Relaxed structures from a DFT study of the etch step (*NH)2(*O)Si(OH) + HF(g) → (*NH)(*O)SiF(OH) + *NH2 (HF breaking the Si-N back bond, with a neighbouring group of the surface as the proton's relay) on amorphous Si2N2O with 1.7 NH2, 3.4 OH and 3.4 NH per nm²

They can include metastable forms, forms that only their symmetry keeps from distorting, and reference structures, such as a clean host or a free molecule. Many lattices were held, and may come from another functional. Learned potentials proposed many of the starting structures, and made any amorphous part.

A slab (1 F, 25 H, 38 N, 18 O and 35 Si atoms), relaxed in r2SCAN+rVV10 with the first 43 atoms held:
117
Lattice="10.922 0 0 0.0679 10.7905 0 0 0 25" pbc="T T F"
H 0.708 9.594 6
H 10.115 7.177 6.79
N 0.896 10.101 6.853
H 7.609 5.787 6.981
H 4.85 7.588 7.139
H 3.106 3.447 7.18
H 0.412 4.178 7.151
H 6.426 8.573 7.28
H 3.903 5.499 7.486
H 7.761 3.693 7.649
O 9.733 1.228 7.785
H 4.053 0.94 7.923
N 7.094 8.241 7.956
Si 10.594 10.637 7.956
N 2.712 3.195 8.079
Si 4.576 6.609 8.206
Si 7.427 6.565 8.23
Si 10.137 7.73 8.165
N 9.49 9.339 8.226
N 7.232 0.273 8.261
Si 1.631 9.395 8.302
H 3.095 9.39 8.338
N 7.762 3.069 8.437
Si 1.142 3.917 8.402
H 6.286 0.528 8.525
Si 8.35 1.501 8.583
N 0.922 7.84 8.628
Si 3.59 1.934 8.909
Si 7.85 9.495 8.861
N 6.018 6.035 9.082
N 8.939 6.819 9.06
N 0.775 10.541 9.269
N 3.588 7.161 9.469
O 0.424 2.97 9.571
N 1.164 5.246 9.554
Si 1.85 6.815 9.665
O 4.874 2.335 9.835
O 2.588 1.441 10.069
Si 8.107 3.356 10.133
N 8.503 1.684 10.305
N 9.365 4.446 10.44
Si 9.002 6.091 10.548
Si 0.161 4.258 10.594
Si 1.464 0.429 10.613
N 7.657 9.669 10.614
Si 6.158 5.464 10.717
N 6.689 3.833 10.953
Si 3.837 7.164 11.19
Si 7.772 0.547 11.267
Si 5.57 2.57 11.286
N 7.504 6.345 11.342
O 10.328 6.61 11.305
O 2.446 10.013 11.279
N 2.104 7.237 11.351
O 4.79 5.874 11.489
N 0.442 1.018 11.902
N 6.278 1.126 11.985
Si 1.81 8.753 12.081
N 0.143 9.08 12.119
O 4.558 3.367 12.246
O 4.408 8.345 12.158
N 0.385 4.006 12.343
Si 7.959 9.223 12.32
N 8.81 10.732 12.542
Si 10.417 7.614 12.591
Si 10.473 10.594 12.701
Si 0.822 2.411 12.87
Si 7.946 6.446 12.98
N 8.812 7.923 12.984
N 2.437 2.266 13.325
N 6.63 9.35 13.41
Si 5.917 0.194 13.465
Si 3.692 3.376 13.582
N 8.893 5.163 13.643
Si 10.634 5.035 13.72
N 0.342 6.679 13.736
N 2.338 8.602 13.726
Si 4 8.979 13.664
N 4.291 10.692 13.709
O 3.353 4.862 14.137
N 6.802 6.478 14.225
O 10.912 2.13 14.275
O 10.717 10.446 14.34
Si 3.243 1.14 14.388
O 6.773 3.693 14.613
O 6.584 1.001 14.743
Si 6.456 8.122 14.705
N 4.376 2.403 14.821
Si 1.429 7.558 14.768
Si 7.632 5.054 14.875
N 4.807 8.311 15.007
Si 0.351 0.864 15.241
Si 6.006 2.429 15.299
N 0.085 4.549 15.309
N 2.031 0.646 15.489
H 10.974 9.102 15.451
H 0.228 3.601 15.597
H 4.307 7.644 15.579
Si 3.299 5.187 15.735
H 0.653 5.187 15.846
N 2.397 6.618 15.848
O 0.571 8.403 15.884
H 8.29 8.292 15.96
O 7.349 8.481 16.032
H 2.316 10.689 16.142
F 2.555 4.019 16.53
N 8.14 5.136 16.501
O 4.742 5.338 16.456
H 9.152 5.115 16.6
H 9.588 0.828 16.683
O 10.543 0.947 16.683
H 5.133 4.505 16.804
H 2.272 6.971 16.792
N 6.141 2.734 16.977
H 7.73 5.862 17.075
H 7.006 3.158 17.297
H 5.753 2.099 17.66

A slab (1 F, 25 H, 38 N, 18 O and 35 Si atoms), relaxed in r2SCAN+rVV10 with the first 43 atoms held:
117
Lattice="10.922 0 0 0.0679 10.7905 0 0 0 25" pbc="T T F"
H 0.708 9.594 6
H 10.115 7.177 6.79
N 0.896 10.101 6.853
H 7.609 5.787 6.981
H 4.85 7.588 7.139
H 3.106 3.447 7.18
H 0.412 4.178 7.151
H 6.426 8.573 7.28
H 3.903 5.499 7.486
H 7.761 3.693 7.649
O 9.733 1.228 7.785
H 4.053 0.94 7.923
N 7.094 8.241 7.956
Si 10.594 10.637 7.956
N 2.712 3.195 8.079
Si 4.576 6.609 8.206
Si 7.427 6.565 8.23
Si 10.137 7.73 8.165
N 9.49 9.339 8.226
N 7.232 0.273 8.261
Si 1.631 9.395 8.302
H 3.095 9.39 8.338
N 7.762 3.069 8.437
Si 1.142 3.917 8.402
H 6.286 0.528 8.525
Si 8.35 1.501 8.583
N 0.922 7.84 8.628
Si 3.59 1.934 8.909
Si 7.85 9.495 8.861
N 6.018 6.035 9.082
N 8.939 6.819 9.06
N 0.775 10.541 9.269
N 3.588 7.161 9.469
O 0.424 2.97 9.571
N 1.164 5.246 9.554
Si 1.85 6.815 9.665
O 4.874 2.335 9.835
O 2.588 1.441 10.069
Si 8.107 3.356 10.133
N 8.503 1.684 10.305
N 9.365 4.446 10.44
Si 9.002 6.091 10.548
Si 0.161 4.258 10.594
Si 1.463 0.43 10.614
N 7.653 9.668 10.614
Si 6.155 5.459 10.714
N 6.69 3.83 10.953
Si 3.837 7.163 11.188
Si 7.774 0.543 11.262
Si 5.573 2.565 11.285
N 7.502 6.338 11.332
O 10.33 6.602 11.311
O 2.443 10.012 11.278
N 2.104 7.236 11.352
O 4.785 5.867 11.485
N 0.445 1.019 11.909
N 6.281 1.122 11.98
O 4.414 8.346 12.148
Si 1.805 8.753 12.079
N 0.139 9.081 12.116
O 4.576 3.364 12.26
Si 7.957 9.225 12.325
N 0.379 4.008 12.351
N 8.809 10.733 12.538
Si 10.408 7.618 12.592
Si 10.47 10.593 12.707
Si 0.821 2.413 12.879
Si 7.931 6.445 12.97
N 8.802 7.916 12.968
N 2.441 2.28 13.326
N 6.634 9.351 13.425
Si 5.924 0.192 13.461
Si 3.697 3.383 13.586
Si 10.628 5.047 13.724
N 8.886 5.176 13.654
N 2.34 8.608 13.722
Si 4.005 8.982 13.65
N 4.296 10.698 13.691
N 0.333 6.695 13.75
O 3.368 4.87 14.142
N 6.761 6.457 14.187
O 10.931 2.123 14.294
O 10.706 10.437 14.341
Si 3.248 1.139 14.371
O 6.585 1.007 14.732
O 6.797 3.693 14.737
Si 6.46 8.106 14.708
N 4.369 2.411 14.834
Si 1.43 7.572 14.772
Si 7.63 5.084 14.883
N 4.805 8.32 14.994
Si 0.356 0.836 15.236
Si 5.993 2.405 15.324
N 0.079 4.554 15.313
N 2.047 0.596 15.461
H 0.228 3.596 15.57
H 4.297 7.675 15.583
H 10.844 8.982 15.584
Si 3.309 5.198 15.737
H 0.671 5.178 15.84
N 2.411 6.628 15.846
O 0.62 8.409 15.933
H 2.308 10.511 15.942
O 7.412 8.388 15.998
H 7.882 7.594 16.305
F 2.555 4.032 16.537
O 4.747 5.327 16.478
N 8.205 5.419 16.455
H 9.18 5.157 16.584
O 10.509 0.94 16.662
H 5.118 4.492 16.831
H 2.26 6.964 16.793
N 6.04 2.617 17.035
H 7.64 5.177 17.258
H 0.148 1.038 17.434
H 6.954 2.573 17.472
H 5.402 2.036 17.566

A slab (1 F, 25 H, 38 N, 18 O and 35 Si atoms), relaxed in r2SCAN+rVV10 with the first 43 atoms held:
117
Lattice="10.922 0 0 0.0679 10.7905 0 0 0 25" pbc="T T F"
H 0.708 9.594 6
H 10.115 7.177 6.79
N 0.896 10.101 6.853
H 7.609 5.787 6.981
H 4.85 7.588 7.139
H 3.106 3.447 7.18
H 0.412 4.178 7.151
H 6.426 8.573 7.28
H 3.903 5.499 7.486
H 7.761 3.693 7.649
O 9.733 1.228 7.785
H 4.053 0.94 7.923
N 7.094 8.241 7.956
Si 10.594 10.637 7.956
N 2.712 3.195 8.079
Si 4.576 6.609 8.206
Si 7.427 6.565 8.23
Si 10.137 7.73 8.165
N 9.49 9.339 8.226
N 7.232 0.273 8.261
Si 1.631 9.395 8.302
H 3.095 9.39 8.338
N 7.762 3.069 8.437
Si 1.142 3.917 8.402
H 6.286 0.528 8.525
Si 8.35 1.501 8.583
N 0.922 7.84 8.628
Si 3.59 1.934 8.909
Si 7.85 9.495 8.861
N 6.018 6.035 9.082
N 8.939 6.819 9.06
N 0.775 10.541 9.269
N 3.588 7.161 9.469
O 0.424 2.97 9.571
N 1.164 5.246 9.554
Si 1.85 6.815 9.665
O 4.874 2.335 9.835
O 2.588 1.441 10.069
Si 8.107 3.356 10.133
N 8.503 1.684 10.305
N 9.365 4.446 10.44
Si 9.002 6.091 10.548
Si 0.161 4.258 10.594
Si 1.462 0.433 10.613
N 7.654 9.662 10.612
Si 6.156 5.46 10.717
N 6.69 3.83 10.952
Si 3.836 7.169 11.188
Si 7.773 0.541 11.259
Si 5.571 2.566 11.284
O 10.329 6.608 11.305
O 2.443 10.014 11.274
N 7.504 6.331 11.351
N 2.104 7.242 11.351
O 4.791 5.878 11.492
N 0.447 1.025 11.906
N 6.276 1.117 11.967
O 4.412 8.354 12.148
Si 1.801 8.759 12.077
N 0.134 9.086 12.113
O 4.573 3.37 12.252
N 0.398 4.01 12.343
Si 7.962 9.219 12.318
N 8.809 10.728 12.533
Si 10.405 7.621 12.586
Si 10.472 10.602 12.704
Si 0.835 2.414 12.88
Si 7.941 6.429 12.992
N 8.799 7.91 12.978
N 2.451 2.275 13.335
N 6.638 9.347 13.417
Si 5.926 0.197 13.453
Si 3.706 3.384 13.588
Si 4.001 8.995 13.647
Si 10.671 5.049 13.714
N 8.92 5.163 13.655
N 0.339 6.706 13.737
N 2.335 8.628 13.721
N 4.301 10.706 13.7
O 3.322 4.875 14.107
O 10.932 2.131 14.288
N 6.804 6.447 14.257
O 10.712 10.451 14.336
Si 3.264 1.153 14.395
O 6.615 1.005 14.7
O 6.759 3.713 14.733
Si 6.485 8.135 14.715
N 4.394 2.426 14.836
Si 1.406 7.607 14.768
Si 7.706 5.021 14.905
N 4.819 8.308 14.97
Si 0.359 0.849 15.238
N 0.17 4.557 15.288
Si 6.025 2.381 15.352
N 2.05 0.622 15.478
H 5.434 5.852 15.476
H 0.239 3.602 15.584
H 10.818 9.028 15.554
Si 3.353 5.292 15.68
H 4.298 7.797 15.667
H 0.75 5.182 15.825
N 2.365 6.658 15.837
O 0.571 8.433 15.914
O 7.404 8.447 16.021
H 2.321 10.582 16.027
O 4.875 5.498 16.196
H 7.849 7.667 16.386
N 8.262 5.278 16.49
H 9.272 5.178 16.558
O 10.499 0.935 16.654
F 2.772 4.185 16.667
H 2.183 6.946 16.794
N 6.291 2.32 17.028
H 7.811 4.728 17.213
H 0.11 1.084 17.437
H 6.593 1.448 17.435
H 5.673 2.826 17.645
